Relaxed structures: amorphous Zn50Zr30Hf20 oxide

A learned potential made each cell by melting and quenching, and DFT then relaxed it at 0 K.

A cell of the glass, with its volume free (Hf8O60Zn20Zr12), relaxed in r2SCAN+rVV10:
100
Lattice="10.8266 0 0 0 10.8266 0 0 0 10.8266" pbc="T T T"
O 3.968 3.063 0.031
O 7.348 9.933 0.076
Zr 2.895 1.395 0.212
Zn 6.401 8.262 0.441
Zr 9.366 9.717 0.465
Hf 2.978 6.712 0.692
O 10.135 3.765 0.775
Hf 6.634 0.883 0.905
Zr 10.664 1.801 0.977
O 1.565 5.475 1.148
O 2.953 10.171 1.092
O 8.671 1.041 1.205
Zn 5.089 4.009 1.161
Zn 8.065 4.032 1.198
O 9.806 7.888 1.412
O 4.647 5.771 1.495
Zr 10.429 5.913 1.489
O 1.67 1.554 1.782
O 6.546 2.998 1.919
O 5.692 8.448 2.195
O 10.435 10.349 2.201
O 8.714 5.312 2.411
O 2.495 7.858 2.444
Zn 1.526 10.491 2.44
Zn 3.924 9.278 2.519
O 6.663 0.209 2.797
O 10.249 2.134 3.05
Zn 5.268 6.584 3.112
Zn 10.055 8.523 3.266
Zr 8.801 0.665 3.426
O 0.097 6.322 3.553
O 8.486 9.461 3.815
Zn 6.572 3.372 3.906
Hf 6.504 9.249 3.952
O 3.58 6.041 4.077
Zn 9.381 5.19 4.197
O 1.564 0.285 4.272
Zr 1.826 7.166 4.276
O 6.52 7.284 4.34
O 4.477 9.452 4.401
O 7.686 1.951 4.584
Zr 0.549 2.066 4.809
O 0.283 8.586 4.917
O 2.201 3.141 4.96
O 5.138 3.696 5.105
O 7.711 4.876 5.15
O 9.783 0.619 5.254
O 10.241 3.763 5.396
Hf 3.404 4.607 5.392
Zn 8.461 3.257 5.91
O 1.641 5.777 5.872
Zn 7.101 6.499 5.975
O 2.565 8.244 5.95
O 6.609 9.835 6.043
Zr 1.397 10.127 5.996
Zn 7.918 0.655 6.241
Zr 4.485 9.19 6.447
Zn 10.128 8.233 6.585
O 3.252 10.707 6.672
O 0.892 1.345 6.844
Zn 0.142 4.864 6.775
Zn 5.59 3.504 6.962
O 3.951 5.545 7.134
O 5.839 7.614 7.125
O 7.27 2.443 7.206
O 8.425 7.577 7.153
O 0.25 9.696 7.625
Zn 2.622 1.477 7.653
Zr 2.244 6.608 7.769
O 0.247 6.991 7.847
O 4.209 2.528 8.047
O 8.438 10.703 7.957
O 9.422 4.754 8.061
Hf 7.272 9.139 8.062
O 3.614 8.136 8.2
O 1.513 4.531 8.297
O 6.298 4.876 8.259
Zn 10.273 0.641 8.383
O 5.385 10.015 8.46
Hf 5.198 6.551 8.723
Zn 5.349 1.152 8.951
Zr 7.787 3.404 8.955
Zr 8.89 6.523 9.071
O 9.621 2.45 9.217
Zn 3.275 3.893 9.196
O 2.649 0.314 9.317
Zn 0.473 8.657 9.258
O 6.985 7.462 9.467
Hf 0.039 4.017 9.623
O 3.415 5.809 9.607
O 9.361 8.502 9.599
Hf 3.655 9.472 9.87
O 6.748 2.11 10.045
O 10.455 5.985 10.231
O 2.024 8.151 10.241
O 1.284 2.552 10.265
O 7.978 4.953 10.294
O 10.658 0.099 10.368
O 4.669 7.834 10.538
O 4.863 0.363 10.817

A cell of the glass, with its volume free (Hf8O60Zn20Zr12), relaxed in r2SCAN+rVV10:
100
Lattice="10.608 0 0 0 10.608 0 0 0 10.608" pbc="T T T"
O 5.131 3.884 0.03
O 10.272 5.276 0.103
Hf 8.573 6.667 0.086
O 3.848 0.807 0.238
O 7.619 4.854 0.225
O 8.355 8.908 0.317
O 2.453 5.198 0.412
Zn 2.975 9.274 0.63
O 6.736 1.981 0.989
Zr 10.564 9.066 1.041
Zn 8.616 1.218 1.143
Zn 4.139 2.654 1.098
O 1.584 7.897 1.173
O 4.3 8.096 1.215
O 2.172 2.453 1.341
O 6.908 7.086 1.302
Zr 0.533 3.744 1.359
Zn 6.126 4.866 1.551
O 1.615 10.538 1.573
O 9.259 3.043 1.744
Zn 3.213 6.475 1.758
O 9.506 7.447 2.12
O 6.228 10.08 2.053
O 9.269 10.269 2.131
Zr 7.617 8.726 2.374
O 4.728 5.478 2.741
Zr 6.129 1.285 2.886
O 4.132 1.786 2.949
O 0.516 5.141 2.891
Zn 4.485 8.792 3.013
Hf 2.149 1.113 3.145
O 6.534 3.371 3.216
O 0.571 2.408 3.33
O 8.071 5.449 3.5
O 2.867 7.349 3.542
O 8.125 1.351 3.732
Zr 8.564 3.322 3.688
Hf 9.843 6.311 3.779
Zn 6.298 6.188 3.867
O 6.089 8.099 3.865
O 3.254 10.009 4.033
Zn 9.467 10.592 4.052
O 8.43 8.911 4.424
O 0.722 10.283 4.351
Zn 1.037 3.777 4.532
Zn 3.667 5.845 4.49
O 5.895 0.191 4.74
Hf 1.925 8.56 4.811
Zn 5.683 3.639 4.923
O 9.813 4.415 5.119
O 0.429 7.126 5.224
Zn 4.098 0.636 5.449
O 2.355 1.821 5.361
O 2.405 4.669 5.46
O 5.338 5.443 5.463
Zr 6.742 9.215 5.594
O 7.609 3.092 5.736
Zn 1.131 0.573 6.126
O 4.838 2.422 6.107
O 3.035 7.243 6.13
O 7.664 6.294 6.32
Zn 6.643 1.668 6.718
O 1.79 9.295 6.725
Zr 1.393 5.977 6.846
O 5.556 8.04 6.782
Hf 8.494 4.494 6.879
Zr 3.091 3.165 7.017
O 7.274 10.486 7.139
O 4.233 10.32 7.186
Hf 5.753 6.047 7.395
Zn 8.84 7.292 7.485
O 10.048 5.776 7.596
O 1.393 4.134 7.75
O 4.071 4.763 7.747
Zr 3.643 8.419 7.727
O 9.371 9.069 7.747
O 0.496 0.633 7.853
O 6.844 4.569 8.148
O 1.785 7.274 8.401
O 8.932 3.283 8.485
Hf 0.631 9.192 8.48
O 2.953 1.926 8.646
O 5.971 1.975 8.594
Zn 9.807 1.581 8.777
Zr 4.633 0.59 8.999
O 4.602 6.94 8.995
O 7.543 7.288 9.035
Zn 10.594 4.27 9.07
Zr 7.787 9.687 9.072
O 2.682 9.702 9.296
O 5.802 9.561 9.466
Zn 3.866 5.069 9.693
O 8.283 0.953 9.781
Zr 7.099 3.131 9.861
O 10.323 7.82 9.914
O 0.231 10.382 10.107
O 0.411 2.575 10.153
Hf 1.832 1.136 10.264
Zn 1.247 6.57 10.314
Zn 5.654 7.81 10.474

A cell of the glass, with its volume free (Hf8O60Zn20Zr12), relaxed in r2SCAN+rVV10:
100
Lattice="10.6948 0 0 0 10.6948 0 0 0 10.6948" pbc="T T T"
O 5.548 3.859 0.352
Zr 8.214 6.763 0.499
O 6.283 1.181 0.704
O 0.718 6.15 0.883
O 9.205 8.485 0.874
Zr 4.794 8.013 0.982
O 2.068 1.749 1.14
Zr 10.603 2.069 1.054
O 8.595 2.533 1.273
O 2.659 8.624 1.26
O 10.692 10.654 1.4
Zn 2.142 10.491 1.611
O 6.637 7.307 1.733
Zn 4.541 4.215 1.843
O 8.768 5.508 2.081
Zn 6.358 10.675 2.102
O 4.25 6.335 2.213
O 0.368 3.518 2.39
O 4.893 9.426 2.462
Hf 0.037 5.575 2.643
Zn 8.09 3.728 2.713
Zr 9.659 9.454 2.755
Zn 2.829 7.619 2.91
Zn 2.011 2.354 3.13
O 6.254 4.362 3.121
O 7.747 9.896 3.202
O 3.554 3.545 3.306
O 2.703 0.51 3.351
Hf 5.998 6.278 3.394
O 10.136 7.499 3.399
O 1.713 6.305 3.746
O 5.812 1.07 3.769
O 9.685 0.674 3.871
O 0.566 9.563 4.134
Zn 5.247 2.867 4.196
Hf 4.163 10.262 4.228
Zn 3.066 5.073 4.434
O 8.37 2.863 4.459
Zr 7.763 0.875 4.574
O 10.359 5.051 4.638
O 7.45 6.945 4.579
O 2.937 8.607 4.635
O 0.915 2.138 4.926
O 4.599 6.326 4.878
Hf 0.765 7.769 5.003
O 5.753 9.231 5.293
Zn 8.825 5.933 5.363
Hf 0.154 0.252 5.554
Zr 10.042 3.374 5.617
O 3.882 0.704 5.926
O 5.532 3.569 5.904
O 8.737 10.038 5.891
Zn 2.688 2.201 6.045
O 2.768 4.093 6.044
Zr 7.426 8.444 5.978
O 9.674 7.507 6.229
Zn 3.521 7.607 6.218
O 6.863 0.999 6.397
Zn 5.348 5.328 6.41
O 1.64 6.813 6.611
O 0.898 9.311 6.711
O 9.569 1.541 6.778
O 8.687 4.59 6.788
Zn 5.239 10.475 6.951
O 1.434 1.078 7.188
O 6.676 6.796 7.167
Zn 6.097 2.584 7.346
O 0.5 3.727 7.41
Zr 2.184 5.029 7.719
O 4.131 6.177 7.685
O 3.842 9.03 7.69
O 6.731 9.315 7.815
Zr 8.132 0.271 7.95
Hf 10.658 7.791 8.043
Hf 2.185 10.243 8.318
Zr 7.842 5.475 8.372
Hf 0.05 2.056 8.49
Zr 5.322 7.77 8.615
O 9.496 9.578 8.558
O 6.442 4.032 8.657
O 6.466 1.337 8.838
O 0.91 6.118 8.927
O 9.13 6.954 9.124
O 3.114 3.922 9.164
O 3.504 0.73 9.275
O 8.919 1.681 9.344
O 1.282 8.725 9.377
O 0.836 0.603 9.621
Zn 4.742 4.958 9.647
O 6.582 6.643 9.839
Zn 5.204 0.377 10.018
O 0.395 3.205 10.149
O 3.936 6.884 10.126
Zn 2.778 2.345 10.175
O 8.539 4.713 10.188
Zn 10.544 5.056 10.163
O 5.405 9.162 10.169
Zn 10.325 9.706 10.347
Zr 7.187 2.716 10.403
Zn 1.982 7.218 10.52

A cell of the glass, with its volume free (Hf8O60Zn20Zr12), relaxed in r2SCAN+rVV10:
100
Lattice="10.8149 0 0 0 10.8149 0 0 0 10.8149" pbc="T T T"
O 0.225 2.778 0.147
O 0.647 5.565 0.051
Zn 10.33 10.565 0.213
O 5.976 1.949 0.363
O 3.008 4.47 0.38
O 8.205 3.808 0.45
O 9.152 6.448 0.472
O 1.584 7.892 0.49
Zn 8.333 8.241 0.549
O 2.353 10.664 0.496
O 6.023 9.872 1.017
Hf 9.381 2.355 1.298
Zn 7.551 5.417 1.328
Hf 1.305 4.024 1.367
O 9.873 9.02 1.384
O 6.839 7.27 1.472
O 4.171 8.14 1.463
Zr 10.787 7.061 1.562
Zn 2.41 9.051 1.723
O 10.677 0.773 1.97
Zn 1.895 0.908 2.065
Hf 6.007 2.407 2.298
O 10.281 3.806 2.43
O 2.221 2.706 2.57
O 6.356 4.411 2.624
O 1.333 5.805 2.589
O 7.887 1.975 2.741
Zr 4.996 9.49 2.835
O 5.298 0.638 2.967
Zn 10.173 10.047 3.064
O 2.883 10.298 3.116
O 9.432 7.006 3.211
Zn 2.866 6.596 3.354
Zn 7.533 7.442 3.413
O 0.762 8.592 3.611
O 6.684 9.187 3.982
O 4.842 2.807 4.059
O 3.681 8.086 4.142
Zn 2.916 3.232 4.226
Zn 10.16 4.26 4.182
O 3.615 5.192 4.454
O 6.269 6.576 4.545
Zr 5.683 4.727 4.593
O 9.3 10.807 4.639
Zn 8.062 1.967 4.66
Zn 4.856 0.958 4.85
Zr 10.387 7.412 5.024
Zr 2.224 9.532 4.968
O 1.667 0.662 5.224
O 9.632 2.845 5.429
Zn 10.635 1.217 5.497
O 9.797 5.511 5.51
Zn 5.155 7.855 5.532
O 7.133 3.573 5.584
Hf 7.75 9.924 5.636
O 4.198 10.008 5.576
O 6.728 0.916 5.791
O 8.639 8.037 5.771
O 1.396 6.602 5.935
O 2.169 3.428 6.016
O 0.517 9.046 6.257
Hf 2.865 5.344 6.449
O 4.909 4.322 6.613
O 4.299 1.498 6.791
Zr 8.78 4.345 6.902
O 6.263 8.91 6.91
O 4.306 6.79 6.954
Zr 2.239 1.645 7.091
Zr 6.035 2.602 7.152
O 7.36 5.794 7.316
O 0.193 1.342 7.489
O 8.57 9.924 7.497
Zn 0.709 7.579 7.615
Zr 4.817 10.294 7.598
Zn 10.415 10.296 7.679
O 2.735 10.469 7.822
Zr 7.978 7.911 7.995
O 7.756 2.967 8.13
Hf 5.433 5.75 8.267
O 10.155 4.275 8.364
O 9.794 7.186 8.377
O 2.757 5.086 8.452
O 6.044 0.812 8.551
O 2.142 7.739 8.796
O 2.266 2.31 8.948
Zn 0.279 2.704 9.021
O 5.391 3.807 9.026
O 6.721 6.911 9.354
O 0.323 9.993 9.428
O 4.576 9.386 9.45
Zn 3.567 3.476 9.63
Zr 2.272 9.622 9.634
Zn 9.854 5.611 9.683
O 7.511 9.112 9.849
Zn 7.015 3.235 9.942
O 4.451 6.504 10.021
Hf 2.468 6.237 10.12
Zr 6.809 0.204 10.347
Hf 5.586 8.049 10.746
O 8.649 0.884 10.792

A cell of the glass, with its volume free (Hf8O60Zn20Zr12), relaxed in r2SCAN+rVV10:
100
Lattice="10.7358 0 0 0 10.7358 0 0 0 10.7358" pbc="T T T"
O 3.321 3.662 0.009
O 6.581 8.039 0.003
O 5.087 0.187 0.219
O 7.868 2.392 0.312
Zn 0.858 10.69 0.356
Zn 9.721 8.716 0.643
O 6.634 5.063 0.762
O 8.33 10.065 0.798
Zn 2.749 2.181 0.981
Zn 0.4 4.438 0.96
Hf 4.634 4.778 1.016
O 4.065 6.666 1.07
Hf 2.189 7.664 1.143
Zn 9.208 1.047 1.24
Zn 6.231 1.24 1.326
O 9.29 5.028 1.361
O 8.292 7.381 1.844
Hf 7.685 3.7 1.919
O 5.749 2.991 2.025
O 1.311 5.912 2.007
O 0.212 0.499 2.107
O 1.28 3.161 2.171
Zn 4.323 10.247 2.179
O 0.175 8.12 2.273
Zn 7.517 9.112 2.373
O 3.324 1.255 2.6
O 3.142 8.779 2.569
O 8.377 2.051 2.933
O 3.878 4.503 2.864
Zr 9.862 6.488 2.917
O 6.281 10.619 2.867
Zn 0.056 9.642 3.426
Hf 1.367 1.551 3.484
Zn 4.464 2.665 3.527
Hf 2.037 4.74 3.585
O 7.884 4.749 3.657
O 8.81 9.672 3.916
Zn 3.674 7.764 4.139
O 0.005 5.013 4.174
O 1.469 10.546 4.412
Zn 7.058 6.36 4.513
Zr 7.643 0.519 4.559
O 8.921 7.088 4.609
O 5.618 7.578 4.614
O 10.516 2.103 4.669
O 2.287 2.999 4.736
O 2.511 6.291 4.714
Zr 9.244 3.621 4.79
O 4.813 2.474 5.381
O 0.532 8.349 5.36
O 7.831 2.315 5.528
O 3.649 9.099 5.717
Zn 0.959 6.456 5.895
O 6.292 10.454 5.873
Hf 9.309 8.718 5.98
O 9.015 0.005 6.135
Zn 6.344 3.305 6.06
O 6.727 5.3 6.254
Zr 1.837 9.671 6.27
Zn 10.497 1.27 6.422
Zr 5.524 8.553 6.417
O 9.396 4.554 6.525
Zr 3.101 2.415 6.633
O 1.649 0.882 6.796
O 7.557 7.99 6.782
O 9.998 7.108 7.227
O 3.748 4.23 7.416
Zr 8.342 6.071 7.472
Zn 6.027 0.602 7.586
O 4.706 7.081 7.625
O 1.341 5.992 7.744
O 10.504 9.446 7.738
O 4.177 1.108 7.865
O 9.728 2.237 7.938
O 1.613 3.207 7.852
Hf 5.399 5.192 7.857
Zn 10.598 4.24 8.039
O 6.46 3.335 8.113
O 2.302 9.104 8.252
Zn 9.378 0.027 8.558
O 5.325 9.402 8.565
O 7.503 0.619 8.837
Hf 0.66 7.756 8.8
O 6.857 6.298 8.924
Zr 8.114 2.714 9.053
O 8.789 4.729 9.141
Zr 2.45 4.796 9.103
Zn 0.785 2.056 9.261
Zr 3.598 10.435 9.32
O 4.494 5.469 9.654
Zr 4.887 7.551 9.817
O 0.703 3.993 9.928
O 9.588 7.362 9.863
O 10.179 0.931 10.143
O 1.934 6.603 10.058
O 2.271 0.982 10.237
Zn 6.786 9.991 10.196
O 3.53 8.824 10.589
Zr 8.003 6.395 10.699
O 0.864 8.85 10.654

A cell of the glass, with its volume free (Hf8O60Zn20Zr12), relaxed in r2SCAN+rVV10:
100
Lattice="10.7896 0 0 0 10.7896 0 0 0 10.7896" pbc="T T T"
O 7.723 4.831 0.089
Zn 4.229 4.92 0.139
O 7.587 0.176 0.212
O 4.765 3.035 0.158
Hf 8.869 6.604 0.219
Hf 9.488 0.737 0.263
O 10.026 2.638 0.655
Zr 1.175 3.563 0.724
O 9.017 8.61 0.947
O 0.131 6.921 1.047
Zr 0.334 8.947 1.004
O 1.961 1.716 1.286
O 4.969 0.485 1.366
Zn 5.33 7.795 1.376
O 5.164 5.777 1.624
Hf 3.949 2.2 1.838
O 7.593 2.64 1.815
O 10.453 0.046 1.893
Zn 6.91 0.75 1.88
Zr 6.896 4.539 1.954
O 2.789 3.935 2.107
O 8.104 6.286 2.183
O 6.475 9.178 2.249
O 0.111 4.367 2.499
Zn 9.483 2.948 2.611
O 1.595 9.268 2.555
Zn 0.347 6.314 2.83
Zn 8.164 8.441 2.764
O 4.124 8.225 2.861
Hf 1.365 0.503 2.978
O 5.289 3.411 3.061
Hf 4.868 10.079 3.245
O 3.365 0.768 3.358
Zr 4.049 5.166 3.478
O 2.14 6.01 3.635
O 9.969 7.685 3.637
O 6.307 0.683 3.717
O 0.654 2.246 3.76
Zn 2.513 7.972 3.789
O 8.911 1.62 3.927
O 7.831 4.308 3.869
Zr 1.213 4.078 4.396
Zr 7.035 2.377 4.478
Zr 8.64 6.119 4.515
O 5.333 6.044 4.584
O 7.616 8.027 4.68
O 0.498 10.7 4.741
Zn 0.032 8.892 4.871
O 3.155 3.939 4.955
O 10.6 5.454 5.096
Zn 5.527 7.763 5.225
O 4.643 9.501 5.221
Zr 10.22 1.513 5.473
O 1.782 8.15 5.561
O 5.775 2.188 6.011
Zn 3.892 2.578 6.049
O 8.383 2.456 6.24
O 0.738 2.959 6.189
O 8 5.979 6.309
O 7.195 10.505 6.283
Zn 0.685 6.714 6.374
Zn 5.272 0.203 6.497
O 9.996 8.231 6.639
Zr 7.899 8.67 6.617
Zn 2.906 9.451 6.553
O 3.354 0.732 6.681
O 9.763 0.279 7.015
Zn 7.936 4.267 7.063
O 6.221 7.825 7.162
Zr 7.789 1.088 7.78
Zn 0.516 3.835 7.877
O 1.444 5.721 7.899
O 3.655 3 8.046
O 3.752 8.408 8.031
O 1.472 10.255 7.964
O 9.542 4.403 8.15
Zr 10.417 9.521 8.268
Hf 2.376 1.307 8.43
Zn 3.11 4.793 8.384
O 8.314 9.686 8.526
O 5.918 0.72 8.597
O 7.181 3.17 8.594
Hf 5.333 7.496 8.896
Zn 5.36 2.676 9.079
O 4.63 5.687 9.149
O 9.149 1.613 9.245
O 1.186 2.703 9.37
O 10.106 7.592 9.383
Zn 3.015 9.327 9.564
O 3.345 0.425 9.815
Hf 8.9 3.587 9.789
Zr 0.96 6.47 9.844
O 7.194 7.32 10.004
O 10.724 10.242 10.187
Zn 5.261 0.007 10.29
Zn 7.624 9.166 10.336
O 2.29 5.009 10.499
O 10.336 5.027 10.496
O 1.803 8.209 10.467
O 4.978 8.775 10.457
